Relaxed structures: Fm-3m Pb(100) on C2/c CaGa4O7(110)

7 cells of Pb(100) on 2 of CaGa4O7(110), with [01-3] along [1-10]; the film is strained by +4.5% and −2.7% in the plane and −1.4% along its normal. The learned potential PET-MAD placed the film on the substrate, for up to three pairs of terminations. DFT then relaxed up to 6 Å on each side of the interface, with the rest of the substrate held and the rest of the film rigid, and the same atoms of each slab alone.

The interface (Ca12Ga48O84Pb35), relaxed in r2SCAN+rVV10:
179
Lattice="-1.6825 7.8005 0 -11.2373 0 0 0 0 48" pbc="T T F"
O -7.974 6.097 7.337
O -2.356 6.097 7.337
Ga -12.091 5.439 7.95
Ga -6.472 5.439 7.95
O -8.658 1.965 8.03
O -3.04 1.965 8.03
O -10.842 6.653 8.273
O -5.224 6.653 8.273
Ca -10.413 0.829 8.45
Ca -4.795 0.829 8.45
O -11.997 3.865 8.812
O -6.379 3.865 8.812
Ga -9.123 6.284 8.763
Ga -3.505 6.284 8.763
Ga -8.107 3.064 9.261
Ga -2.488 3.064 9.261
O -9.206 4.598 9.633
O -3.587 4.598 9.633
O -8.215 7.569 9.688
O -2.596 7.569 9.688
Ga -10.8 3.843 10.281
Ga -5.181 3.843 10.281
O -10.47 2.062 10.445
O -4.851 2.062 10.445
O -7.637 2.489 10.963
O -2.018 2.489 10.963
Ga -7.124 0.732 11.095
Ga -1.506 0.732 11.095
O -10.452 7.767 11.644
O -4.833 7.767 11.644
O -11.43 4.8 11.665
O -5.811 4.8 11.665
Ga -9.933 1.359 12.049
Ga -4.314 1.359 12.049
O -5.973 0.642 12.57
O -0.354 0.642 12.57
Ga -10.573 6.132 12.555
Ga -4.955 6.132 12.555
Ca -7.579 3.85 12.856
Ca -1.96 3.85 12.856
O -8.846 5.765 13.046
O -3.227 5.765 13.046
O -9.348 2.442 13.365
O -3.729 2.442 13.365
Ga -7.764 7.047 13.826
Ga -2.146 7.047 13.826
O -11.655 6.465 14.019
O -6.037 6.465 14.019
O -11.931 3.424 14.732
O -6.312 3.424 14.732
Ga -10.203 2.841 14.925
Ga -4.585 2.841 14.925
O -8.62 7.447 15.386
O -3.001 7.447 15.386
O -9.121 4.124 15.705
O -3.503 4.124 15.705
Ca -10.388 6.039 15.895
Ca -4.77 6.039 15.895
O -10.312 1.446 16.181
O -4.693 1.446 16.181
Ga -7.394 3.757 16.196
Ga -1.775 3.757 16.196
Ga -6.344 0.714 16.716
Ga -0.725 0.714 16.716
O -7.503 2.123 17.121
O -1.884 2.123 17.121
O -12.157 5.11 17.069
O -6.538 5.11 17.069
Ga -9.153 1.384 17.647
Ga -3.534 1.384 17.647
O -10.388 7.409 17.798
O -4.77 7.409 17.798
O -5.897 0.008 18.352
O -0.278 0.008 18.352
Ga -7.132 6.033 18.503
Ga -1.513 6.033 18.503
O -8.782 5.293 19.028
O -3.163 5.293 19.028
O -9.746 2.307 19.08
O -4.128 2.307 19.08
Ga -9.941 6.703 19.434
Ga -4.322 6.703 19.434
Ga -8.891 3.66 19.953
Ga -3.272 3.66 19.953
O -11.591 5.971 19.968
O -5.973 5.971 19.968
Ca -11.515 1.378 20.254
Ca -5.896 1.378 20.254
O -7.163 3.292 20.445
O -1.545 3.292 20.445
O -9.348 7.77 20.764
O -3.729 7.77 20.764
Ga -11.7 4.575 21.225
Ga -6.082 4.575 21.225
O -9.973 3.993 21.417
O -4.354 3.993 21.417
O -10.248 0.952 22.131
O -4.63 0.952 22.131
Ga -8.521 0.369 22.323
Ga -2.902 0.369 22.323
O -6.937 4.974 22.784
O -1.319 4.974 22.784
O -7.439 1.652 23.103
O -1.82 1.652 23.103
Ca -8.706 3.567 23.294
Ca -3.087 3.567 23.294
O -10.302 6.745 23.533
Ga -11.329 1.282 23.593
Ga -5.712 1.292 23.588
O -4.674 6.781 23.576
Ga -11.95 6.027 24.107
Ga -6.328 6.044 24.093
O -4.897 2.669 24.446
O -10.503 2.651 24.453
O -7.473 7.462 24.529
O -1.85 7.454 24.538
Ga -9.14 6.695 24.989
Ga -3.515 6.712 25.042
O -8.655 4.949 25.174
O -3.013 4.959 25.189
O -11.461 5.319 25.724
O -5.842 5.364 25.718
Ga -11.092 3.523 25.919
Ga -5.468 3.577 25.898
O -9.801 7.673 26.345
O -1.495 2.797 26.483
O -7.116 2.883 26.491
O -4.101 7.61 26.489
Ga -2.612 4.269 26.846
Ga -8.283 4.306 26.858
Ga -7.289 1.193 27.281
O -9.877 3.43 27.323
O -4.257 3.494 27.291
Ga -1.675 1.186 27.442
Ca -11.612 6.82 27.503
Ca -6.031 6.877 27.476
O -11.189 0.844 27.937
O -5.582 0.913 27.86
O -7.727 5.5 28.08
O -1.885 5.239 28.182
O -8.456 1.195 28.718
Ga -10.095 2.141 28.708
Ga -4.581 2.268 28.712
O -2.935 1.335 28.792
Pb -2.019 4.36 30.27
Pb -8.217 5.577 30.295
Pb -7.065 1.064 30.674
Pb -5.368 4.086 30.754
Pb -2.962 0.276 31.012
Pb -12.671 7.381 31.12
Pb -10.167 3.083 31.255
Pb -4.339 2.538 33.289
Pb -8.737 0.466 33.421
Pb -1.01 1.625 33.414
Pb -11.426 5.119 33.364
Pb -3.461 5.95 33.429
Pb -7.744 3.833 33.484
Pb -6.935 7.039 33.476
Pb -3.099 0.485 35.789
Pb -6.551 1.6 35.789
Pb -10.001 2.714 35.789
Pb -2.215 3.829 35.789
Pb -5.666 4.943 35.789
Pb -9.117 6.057 35.789
Pb -12.568 7.172 35.789
Pb -8.721 0.482 38.312
Pb -0.935 1.597 38.312
Pb -4.386 2.711 38.312
Pb -7.837 3.825 38.312
Pb -11.288 4.94 38.312
Pb -3.501 6.054 38.312
Pb -6.952 7.169 38.312
Pb -3.099 0.481 40.644
Pb -6.55 1.595 40.644
Pb -10.001 2.71 40.644
Pb -2.215 3.824 40.644
Pb -5.666 4.938 40.644
Pb -9.117 6.053 40.644
Pb -12.568 7.167 40.644

The strained slab of Fm-3m Pb(100) alone (Pb35), relaxed in r2SCAN+rVV10:
35
Lattice="-1.6825 7.8005 0 -11.2373 0 0 0 0 23.04" pbc="T T F"
Pb -3.169 0.413 6.721
Pb -6.62 1.527 6.721
Pb -10.071 2.642 6.721
Pb -2.285 3.756 6.721
Pb -5.736 4.87 6.721
Pb -9.187 5.985 6.721
Pb -12.638 7.099 6.721
Pb -8.79 0.414 9.018
Pb -1.004 1.529 9.018
Pb -4.455 2.643 9.018
Pb -7.906 3.758 9.018
Pb -11.357 4.872 9.018
Pb -3.571 5.986 9.018
Pb -7.022 7.101 9.018
Pb -3.169 0.414 11.515
Pb -6.62 1.528 11.515
Pb -10.071 2.643 11.515
Pb -2.285 3.757 11.515
Pb -5.736 4.871 11.515
Pb -9.187 5.986 11.515
Pb -12.638 7.1 11.515
Pb -8.79 0.411 14.038
Pb -1.004 1.525 14.038
Pb -4.455 2.64 14.038
Pb -7.906 3.754 14.038
Pb -11.357 4.868 14.038
Pb -3.571 5.983 14.038
Pb -7.022 7.097 14.038
Pb -3.169 0.409 16.37
Pb -6.62 1.524 16.37
Pb -10.071 2.638 16.37
Pb -2.285 3.753 16.37
Pb -5.736 4.867 16.37
Pb -9.187 5.981 16.37
Pb -12.638 7.096 16.37
